Relaxed point defects in CuP3 (I-42d)

Each is one defect in a periodic cell, named by the atoms that it adds and removes. Nearby atoms may have rearranged, and its site needn't be the most stable one. Unless it was free, the lattice is the bulk crystal's, which may come from another functional.

Cu in place of one P atom (Cu13P35, charge -4), relaxed in r2SCAN:
48
Lattice="2.6041 -7.8124 -5.0398 2.6041 7.8124 -5.0398 7.8124 -2.6041 5.0398" pbc="T T T"
Cu 5.214 -2.615 -7.625
P 7.794 -0.132 -7.559
Cu 5.139 2.587 -7.597
P 6.505 -1.262 -6.364
P 3.917 -3.916 -6.313
P 3.856 1.223 -6.315
P 5.192 -5.238 -5.062
Cu 7.778 -2.621 -5.071
Cu 5.193 -0.036 -5.062
P 5.211 5.161 -5.06
Cu 13 -2.62 -5.014
P 10.341 -0.02 -5.045
Cu 7.814 2.579 -4.987
P 3.947 -6.542 -3.758
P 6.439 -3.92 -3.805
P 11.614 -3.88 -3.755
P 3.945 -1.348 -3.779
P 9.039 -1.306 -3.796
P 6.431 1.27 -3.766
P 3.964 3.862 -3.806
Cu 7.798 -5.239 -2.55
P 5.091 -2.644 -2.581
P 5.31 2.583 -2.581
P 10.381 -2.499 -2.497
Cu 2.593 -0.038 -2.52
Cu 7.806 0.035 -2.483
P 10.404 2.58 -2.527
P 9.1 -9.083 -1.254
P 6.475 -6.574 -1.285
P 3.881 -3.967 -1.251
P 9.095 -3.884 -1.294
P 6.501 -1.402 -1.323
P 3.909 1.352 -1.319
P 1.29 -1.353 -1.242
P 9.111 1.328 -1.225
P 6.495 3.895 -1.245
Cu 5.232 -0.009 -0.083
Cu 10.387 -5.231 -0.002
P 7.791 -2.628 -0.041
Cu 10.404 -0.028 -0.009
P 7.8 2.63 -0.033
P 9.027 -6.519 1.213
P 3.907 -1.309 1.18
P 9.079 -1.321 1.249
P 6.537 1.278 1.218
P 6.541 -3.918 1.266
Cu 5.204 -2.596 2.509
P 7.822 -0.011 2.501

Cu in place of one P atom (Cu13P35, charge +1, atomic moments summing to 0.7 μB), relaxed in r2SCAN:
48
Lattice="2.6041 -7.8124 -5.0398 2.6041 7.8124 -5.0398 7.8124 -2.6041 5.0398" pbc="T T T"
Cu 5.273 -2.562 -7.586
P 7.743 -0.082 -7.485
Cu 5.006 2.739 -7.407
P 3.89 -3.828 -6.396
P 3.954 1.186 -6.298
P 6.542 -1.382 -6.199
P 5.085 -5.159 -5.123
Cu 2.674 2.593 -5.067
Cu 7.879 -2.687 -4.964
P 5.243 -0.061 -5.002
Cu 3.994 -6.543 -3.783
P 6.41 -3.932 -3.814
P 11.695 -3.914 -3.759
P 3.909 -1.302 -3.771
P 9.159 -1.295 -3.766
P 6.492 1.311 -3.777
P 3.963 3.905 -3.779
Cu 7.777 -5.229 -2.563
P 5.212 -2.61 -2.543
P 10.415 -2.638 -2.516
Cu 2.615 0.042 -2.53
Cu 7.822 0.012 -2.518
P 5.226 2.605 -2.506
P 9.144 -9.016 -1.274
P 6.486 -6.576 -1.284
P 3.94 -3.887 -1.254
P 9.052 -3.879 -1.297
P 6.496 -1.298 -1.263
P 9.162 1.319 -1.281
P 6.56 3.879 -1.257
P 1.367 -1.3 -1.242
P 3.869 1.387 -1.246
Cu 10.226 5.079 -0.17
P 7.805 -7.805 -0.012
Cu 5.246 -5.216 0.014
Cu 10.398 -5.17 -0.044
P 2.635 -2.602 0.027
P 7.797 -2.573 -0.021
Cu 5.162 0.005 -0.009
P 7.846 2.572 -0.014
P 9.099 -6.476 1.206
P 9.097 -1.279 1.235
P 6.531 1.299 1.217
P 6.554 -3.885 1.256
P 3.887 -1.289 1.315
P 7.849 -5.172 2.516
Cu 5.266 -2.594 2.537
P 7.838 0.051 2.475

Cu in place of one P atom (Cu13P35, charge -1, atomic moments summing to 0.6 μB), relaxed in r2SCAN:
48
Lattice="2.6041 -7.8124 -5.0398 2.6041 7.8124 -5.0398 7.8124 -2.6041 5.0398" pbc="T T T"
Cu 5.17 -2.681 -7.659
P 7.768 -0.094 -7.577
Cu 5.153 2.609 -7.606
P 6.422 -1.314 -6.411
P 3.901 -3.937 -6.303
P 3.916 1.238 -6.337
P 5.199 -5.236 -5.053
Cu 7.734 -2.579 -5.084
P 10.368 -0.028 -5.066
P 5.204 5.172 -5.052
Cu 12.998 -2.615 -5.038
Cu 5.226 -0.003 -5.002
Cu 7.823 2.578 -4.995
P 3.916 -6.53 -3.782
P 6.462 -3.913 -3.798
P 11.651 -3.913 -3.797
P 3.932 -1.369 -3.758
P 9.08 -1.308 -3.812
P 3.957 3.843 -3.818
P 6.438 1.34 -3.747
Cu 7.789 -5.239 -2.536
P 5.129 -2.653 -2.534
P 10.4 -2.574 -2.52
Cu 2.596 -0.032 -2.512
Cu 7.801 0.003 -2.511
P 5.272 2.618 -2.518
P 10.42 2.582 -2.533
P 9.112 -9.095 -1.281
P 6.47 -6.575 -1.281
P 9.103 -3.903 -1.284
P 6.493 -1.377 -1.294
P 3.91 1.34 -1.292
P 9.089 1.324 -1.267
P 3.885 -3.961 -1.245
P 1.296 -1.346 -1.248
P 6.499 3.943 -1.241
Cu 10.407 -5.228 0.007
P 7.803 -2.625 -0.024
Cu 5.214 -0.01 -0.04
Cu 10.404 -0.027 -0.04
P 7.769 2.624 -0.017
P 9.052 -6.52 1.209
P 3.889 -1.316 1.209
P 9.086 -1.325 1.248
P 6.528 1.28 1.239
P 6.542 -3.907 1.252
Cu 5.209 -2.599 2.495
P 7.822 -0.01 2.502

Cu in place of one P atom (Cu13P35, charge -3, atomic moments summing to 0.7 μB), loosely relaxed in r2SCAN:
48
Lattice="2.6041 -7.8124 -5.0398 2.6041 7.8124 -5.0398 7.8124 -2.6041 5.0398" pbc="T T T"
Cu 5.195 -2.646 -7.635
P 7.793 -0.107 -7.58
Cu 5.149 2.609 -7.608
P 6.469 -1.268 -6.402
P 3.905 -3.924 -6.303
P 3.899 1.232 -6.337
P 5.197 -5.24 -5.063
Cu 7.751 -2.599 -5.083
P 10.35 -0.015 -5.051
P 5.209 5.164 -5.057
Cu 12.994 -2.619 -5.022
Cu 5.216 -0.033 -5.035
Cu 7.82 2.586 -4.992
P 3.933 -6.533 -3.772
P 6.442 -3.916 -3.804
P 11.627 -3.898 -3.77
P 3.94 -1.353 -3.769
P 9.055 -1.306 -3.804
P 6.438 1.306 -3.766
P 3.964 3.856 -3.802
P 5.097 -2.643 -2.568
P 5.296 2.589 -2.557
Cu 7.795 -5.23 -2.547
P 10.389 -2.531 -2.508
Cu 2.591 -0.047 -2.506
Cu 7.797 0.021 -2.501
P 10.402 2.578 -2.521
P 9.101 -9.085 -1.259
P 6.475 -6.566 -1.285
P 3.888 -3.961 -1.251
P 9.099 -3.888 -1.287
P 6.499 -1.397 -1.317
P 3.91 1.342 -1.306
P 1.286 -1.357 -1.234
P 9.096 1.311 -1.235
P 6.494 3.911 -1.243
Cu 5.234 -0.012 -0.065
Cu 10.39 -5.229 0.003
P 7.793 -2.627 -0.032
Cu 10.419 -0.036 -0.014
P 7.786 2.62 -0.025
P 9.028 -6.511 1.212
P 3.905 -1.311 1.189
P 6.534 1.277 1.234
P 6.539 -3.917 1.263
P 9.085 -1.331 1.255
Cu 5.206 -2.598 2.507
P 7.824 -0.017 2.504

P in place of one Cu atom (Cu11P37, charge +2), relaxed in r2SCAN:
48
Lattice="2.6041 -7.8124 -5.0398 2.6041 7.8124 -5.0398 7.8124 -2.6041 5.0398" pbc="T T T"
Cu 5.24 -2.559 -7.635
P 7.773 -0.069 -7.597
Cu 5.16 2.572 -7.624
P 3.903 -3.878 -6.359
P 6.497 -1.301 -6.281
P 3.907 1.3 -6.261
P 5.183 -5.193 -5.163
Cu 7.82 -2.637 -5.039
P 5.185 -0.014 -5.026
P 10.227 0.171 -5.018
Cu 2.61 2.604 -4.975
P 5.372 5.043 -5.032
Cu 7.818 2.619 -4.938
P 3.841 -6.542 -3.861
P 6.431 -3.942 -3.818
P 11.72 -3.869 -3.823
P 3.901 -1.321 -3.752
P 9.09 -1.284 -3.778
P 6.471 1.278 -3.764
P 3.994 3.882 -3.766
Cu 7.803 -5.179 -2.551
P 5.214 -2.635 -2.534
P 10.438 -2.517 -2.542
Cu 2.581 -0.027 -2.474
Cu 7.788 -0.01 -2.491
P 5.225 2.571 -2.516
P 10.431 2.62 -2.478
P 6.403 -6.417 -1.317
P 3.974 -4.014 -1.309
P 9.127 -3.882 -1.303
P 3.91 1.307 -1.259
P 9.136 1.287 -1.26
P 6.525 3.87 -1.27
P 6.507 -1.357 -1.246
P 8.948 -8.899 -1.126
P 1.49 -1.464 -1.129
P 7.829 2.578 -0.081
Cu 10.413 -5.195 -0.011
P 7.821 -2.614 -0.002
Cu 5.241 0.01 0.012
P 9.042 -6.46 1.246
P 6.552 -3.873 1.321
P 3.937 -1.313 1.271
P 9.078 -1.321 1.293
P 6.557 1.328 1.279
P 7.817 0.012 2.525
Cu 5.257 -2.551 2.596
P 7.781 -2.612 4.786

P in place of one Cu atom (Cu11P37, charge +4), loosely relaxed in r2SCAN:
48
Lattice="2.6041 -7.8124 -5.0398 2.6041 7.8124 -5.0398 7.8124 -2.6041 5.0398" pbc="T T T"
Cu 5.228 -2.567 -7.584
Cu 5.176 2.614 -7.575
P 7.804 -0.089 -7.508
P 3.902 -3.889 -6.327
P 3.934 1.277 -6.282
P 6.49 -1.322 -6.24
P 5.216 -5.163 -5.149
Cu 2.644 2.616 -5.05
P 2.606 -7.797 -5.021
Cu 7.812 -2.661 -5.01
P 5.18 -0.018 -5.014
P 10.345 -0.005 -4.954
Cu 7.777 2.594 -5.043
P 5.242 5.196 -4.978
P 6.438 -3.945 -3.756
P 3.892 -1.324 -3.762
P 6.469 1.287 -3.789
P 3.934 3.906 -3.769
P 3.927 -6.457 -3.74
P 11.667 -3.948 -3.747
P 9.089 -1.329 -3.741
P 10.33 2.61 -2.574
Cu 7.809 -5.212 -2.526
P 5.2 -2.593 -2.524
P 10.416 -2.548 -2.484
Cu 2.601 0.032 -2.51
Cu 7.781 0 -2.517
P 5.222 2.594 -2.545
P 9.097 -9.081 -1.298
P 6.519 -6.54 -1.265
P 3.881 -3.859 -1.274
P 9.112 -3.899 -1.279
P 1.339 -1.309 -1.302
P 6.503 -1.321 -1.253
P 3.923 1.329 -1.264
P 9.129 1.282 -1.291
P 6.509 3.874 -1.271
P 7.812 2.555 -0.112
Cu 10.406 -5.207 -0.008
P 7.818 -2.596 -0.045
Cu 5.242 0.035 0.018
P 6.508 -3.889 1.206
P 9.123 -1.307 1.206
P 9.076 -6.488 1.25
P 3.915 -1.263 1.277
P 6.57 1.327 1.286
Cu 5.23 -2.606 2.524
P 7.916 0.003 2.452

P in place of one Cu atom (Cu11P37, charge -2), loosely relaxed in r2SCAN:
48
Lattice="2.6041 -7.8124 -5.0398 2.6041 7.8124 -5.0398 7.8124 -2.6041 5.0398" pbc="T T T"
Cu 5.218 -2.48 -7.749
P 7.831 -0.001 -7.533
P 3.924 -3.948 -6.485
P 4.007 1.211 -6.403
P 6.53 -1.333 -6.317
P 5.124 -5.252 -5.164
Cu 2.74 2.603 -5.197
P 5.196 -0.079 -5.076
Cu 7.751 -2.674 -4.978
Cu 7.77 2.641 -4.92
P 10.079 0.058 -4.711
P 3.813 -6.684 -4.061
P 11.731 -3.672 -4.031
P 3.982 3.91 -3.85
P 6.449 -4.076 -3.77
P 3.932 -1.431 -3.797
P 6.442 1.262 -3.754
P 8.948 -1.394 -3.549
Cu 2.689 -5.278 -2.664
Cu 2.634 -0.079 -2.566
Cu 7.822 -5.345 -2.462
P 5.234 -2.731 -2.514
P 10.429 -2.655 -2.54
P 5.189 2.59 -2.532
Cu 7.654 -0.008 -2.354
Cu 7.883 5.22 -2.29
P 8.609 -8.482 -1.292
P 3.944 -4.006 -1.291
P 9.096 -3.911 -1.259
P 3.889 1.295 -1.291
P 9.123 1.337 -1.281
P 6.479 3.85 -1.214
P 6.413 -6.519 -1.117
P 6.424 -1.436 -1.145
P 1.399 -1.272 -1.067
P 2.716 -2.642 -0.057
Cu 10.397 -5.33 -0.046
P 7.802 -2.685 0.018
P 7.842 2.597 -0.037
Cu 5.207 0.069 0.061
P 9.259 -1.373 1.05
P 9.003 -6.516 1.343
P 3.966 -1.332 1.34
P 6.691 1.268 1.291
P 6.519 -3.875 1.364
P 7.998 -0.192 2.374
P 7.85 -5.162 2.587
P 7.273 -2.354 4.308

P in place of one Cu atom (Cu11P37, charge -4), loosely relaxed in r2SCAN:
48
Lattice="2.6041 -7.8124 -5.0398 2.6041 7.8124 -5.0398 7.8124 -2.6041 5.0398" pbc="T T T"
Cu 5.362 -2.378 -7.809
P 7.74 -0.128 -7.359
P 3.832 -3.624 -6.67
P 4.028 1.194 -6.411
P 6.575 -1.468 -6.125
P 5.089 -4.855 -5.33
P 5.216 -0.098 -5.079
Cu 2.666 2.471 -5.123
P 5.313 5.066 -5.002
Cu 7.842 2.517 -4.904
Cu 7.879 -2.727 -4.831
P 10.274 0.028 -4.816
P 12.267 -3.492 -4.341
P 3.927 -6.085 -4.101
P 3.891 -1.357 -3.821
P 3.958 3.811 -3.82
P 6.43 -3.987 -3.705
P 6.468 1.186 -3.72
P 9.238 -1.447 -3.573
P 10.829 -2.758 -2.823
Cu 2.619 -0.006 -2.57
Cu 2.64 -5.123 -2.534
P 5.197 -2.674 -2.495
P 5.228 2.557 -2.514
Cu 7.789 -5.312 -2.394
Cu 7.767 -0.115 -2.395
P 10.394 2.579 -2.418
Cu 7.759 5.181 -2.286
P 8.982 -3.685 -1.288
P 3.785 1.433 -1.271
P 8.902 -8.809 -1.238
P 4.01 -4.003 -1.194
P 1.497 -1.47 -1.192
P 6.363 -1.361 -1.152
P 9.079 1.278 -1.193
P 6.451 -6.661 -1.148
P 6.512 3.732 -1.094
Cu 10.29 -5.152 -0.12
Cu 4.945 -0.056 0.017
P 7.647 -2.722 0.057
P 7.806 2.528 0.18
P 9.013 -1.373 1.16
P 6.381 1.186 1.198
P 9.045 -6.454 1.309
P 3.815 -1.399 1.422
P 6.428 -3.929 1.481
P 7.778 0.036 2.377
P 8.021 -1.968 4.579

P in place of one Cu atom (Cu11P37, charge +1, atomic moments summing to 0.4 μB), loosely relaxed in r2SCAN:
48
Lattice="2.6041 -7.8124 -5.0398 2.6041 7.8124 -5.0398 7.8124 -2.6041 5.0398" pbc="T T T"
Cu 5.234 -2.541 -7.659
P 7.786 -0.065 -7.592
Cu 5.178 2.548 -7.627
P 3.897 -3.864 -6.375
P 6.5 -1.301 -6.292
P 3.897 1.277 -6.279
P 5.168 -5.19 -5.164
Cu 7.807 -2.639 -5.031
P 5.189 -0.018 -5.045
P 10.228 0.14 -4.988
Cu 2.615 2.597 -4.987
P 5.377 5.044 -5.02
Cu 7.814 2.612 -4.936
P 3.848 -6.559 -3.907
P 11.775 -3.787 -3.878
P 6.43 -3.951 -3.802
P 3.915 -1.336 -3.778
P 6.464 1.271 -3.76
P 3.991 3.881 -3.763
P 9.087 -1.308 -3.746
Cu 7.8 -5.177 -2.512
P 5.212 -2.643 -2.527
P 10.414 -2.577 -2.519
Cu 2.614 -0.011 -2.526
Cu 7.786 -0.011 -2.475
P 5.221 2.573 -2.511
P 10.441 2.612 -2.474
Cu 7.832 5.257 -2.414
P 6.418 -6.449 -1.284
P 3.975 -4.021 -1.308
P 9.084 -3.838 -1.253
P 3.899 1.313 -1.26
P 1.552 -1.462 -1.179
P 6.491 -1.354 -1.23
P 9.133 1.303 -1.247
P 6.511 3.863 -1.247
P 8.937 -8.895 -1.135
P 7.859 2.617 -0.051
Cu 10.391 -5.199 -0.019
P 7.766 -2.62 0.04
Cu 5.236 0.033 0.019
P 9.045 -6.477 1.261
P 3.944 -1.318 1.269
P 9.06 -1.316 1.28
P 6.562 1.357 1.284
P 6.518 -3.886 1.366
P 7.808 0.021 2.521
P 7.863 -2.59 4.643

P in place of one Cu atom (Cu11P37, charge +3, atomic moments summing to 0.5 μB), relaxed in r2SCAN:
48
Lattice="2.6041 -7.8124 -5.0398 2.6041 7.8124 -5.0398 7.8124 -2.6041 5.0398" pbc="T T T"
Cu 5.231 -2.562 -7.61
P 7.781 -0.082 -7.56
Cu 5.155 2.609 -7.592
P 3.905 -3.885 -6.34
P 6.49 -1.309 -6.262
P 3.917 1.293 -6.266
P 5.197 -5.181 -5.152
Cu 7.815 -2.649 -5.026
P 5.184 -0.011 -5.019
P 10.287 0.083 -4.996
Cu 2.621 2.608 -5.002
Cu 7.818 2.6 -4.998
P 5.305 5.114 -5.011
P 3.869 -6.491 -3.788
P 6.435 -3.945 -3.788
P 11.694 -3.902 -3.781
P 3.902 -1.321 -3.756
P 9.09 -1.304 -3.763
P 6.475 1.289 -3.78
P 3.962 3.896 -3.765
Cu 7.811 -5.196 -2.541
P 5.208 -2.618 -2.527
P 10.427 -2.527 -2.51
Cu 2.596 0.005 -2.491
Cu 7.785 -0.004 -2.505
P 5.224 2.583 -2.532
P 10.384 2.606 -2.52
P 6.461 -6.48 -1.301
P 3.938 -3.947 -1.284
P 9.122 -3.89 -1.292
P 3.917 1.321 -1.26
P 9.13 1.281 -1.269
P 6.517 3.872 -1.272
P 9.007 -8.982 -1.223
P 1.427 -1.401 -1.223
P 6.505 -1.341 -1.25
P 7.821 2.569 -0.095
Cu 10.413 -5.199 -0.008
P 7.821 -2.605 -0.024
Cu 5.24 0.02 0.014
P 9.054 -6.471 1.239
P 6.543 -3.889 1.266
P 3.923 -1.294 1.272
P 9.094 -1.316 1.26
P 6.562 1.327 1.278
P 7.864 0.013 2.489
Cu 5.248 -2.592 2.551
P 7.794 -2.587 4.934

P in place of one Cu atom (Cu11P37, charge -1, atomic moments summing to 0.5 μB), loosely relaxed in r2SCAN:
48
Lattice="2.6041 -7.8124 -5.0398 2.6041 7.8124 -5.0398 7.8124 -2.6041 5.0398" pbc="T T T"
Cu 5.225 -2.484 -7.734
P 7.811 -0.02 -7.533
P 3.941 -3.951 -6.476
P 3.995 1.217 -6.389
P 6.518 -1.332 -6.301
P 5.138 -5.255 -5.161
Cu 2.743 2.613 -5.181
P 5.188 -0.073 -5.06
Cu 7.757 -2.698 -4.998
Cu 7.762 2.646 -4.93
P 10.043 0.055 -4.738
P 3.812 -6.668 -4.045
P 11.708 -3.7 -3.979
P 6.446 -4.071 -3.775
P 3.924 -1.431 -3.785
P 6.442 1.267 -3.754
P 3.982 3.913 -3.839
P 8.913 -1.388 -3.567
Cu 2.667 -5.283 -2.66
Cu 7.816 -5.349 -2.488
P 5.233 -2.725 -2.517
P 10.394 -2.618 -2.532
Cu 2.624 -0.087 -2.537
P 5.196 2.589 -2.528
Cu 7.649 -0.003 -2.356
Cu 7.929 5.239 -2.308
P 8.634 -8.454 -1.297
P 3.932 -4.001 -1.3
P 9.1 -3.945 -1.274
P 3.899 1.296 -1.283
P 9.125 1.325 -1.282
P 6.389 -6.504 -1.154
P 6.508 3.854 -1.234
P 6.429 -1.434 -1.147
P 1.361 -1.294 -1.069
Cu 10.404 -5.333 -0.048
P 2.717 -2.659 -0.048
P 7.835 -2.669 0.007
P 7.849 2.591 -0.045
Cu 5.215 0.059 0.065
P 9.281 -1.373 1.061
P 8.99 -6.536 1.305
P 6.544 -3.889 1.346
P 6.703 1.261 1.292
P 3.968 -1.325 1.352
P 8.021 -0.186 2.374
P 7.857 -5.181 2.579
P 7.284 -2.297 4.346

P in place of one Cu atom (Cu11P37, charge -3, atomic moments summing to 0.5 μB), loosely relaxed in r2SCAN:
48
Lattice="2.6041 -7.8124 -5.0398 2.6041 7.8124 -5.0398 7.8124 -2.6041 5.0398" pbc="T T T"
Cu 5.256 -2.45 -7.738
P 7.808 0.015 -7.406
P 3.915 -3.873 -6.54
P 4.001 1.184 -6.369
P 6.569 -1.374 -6.233
P 5.07 -5.198 -5.222
Cu 2.737 2.61 -5.171
P 5.227 -0.092 -5.053
Cu 7.764 -2.736 -4.889
Cu 7.824 2.61 -4.9
P 10.178 -0.032 -4.69
P 3.665 -6.523 -4.214
P 11.797 -3.599 -3.992
P 3.957 -1.435 -3.801
P 3.995 3.932 -3.845
P 6.418 -4.139 -3.727
P 6.463 1.265 -3.72
P 8.974 -1.409 -3.499
Cu 2.647 -5.258 -2.613
P 5.249 -2.745 -2.505
P 10.434 -2.71 -2.499
Cu 2.708 -0.07 -2.545
P 5.203 2.626 -2.534
Cu 7.845 -5.398 -2.423
Cu 7.801 5.295 -2.382
Cu 7.693 -0.002 -2.313
P 8.692 -8.502 -1.326
P 3.983 -4.039 -1.269
P 3.903 1.344 -1.269
P 9.055 -3.9 -1.218
P 9.126 1.382 -1.237
P 6.501 3.905 -1.237
P 6.464 -6.617 -1.052
P 6.422 -1.419 -1.118
P 1.457 -1.33 -1.115
Cu 10.388 -5.305 -0.046
P 2.759 -2.645 -0.043
P 7.881 2.706 -0.02
P 7.796 -2.658 0.054
Cu 5.205 0.115 0.089
P 9.286 -1.38 1.089
P 3.893 -1.267 1.329
P 6.744 1.328 1.251
P 9.014 -6.502 1.365
P 6.512 -3.85 1.413
P 7.992 -0.156 2.352
P 7.861 -5.154 2.583
P 7.626 -2.069 4.246
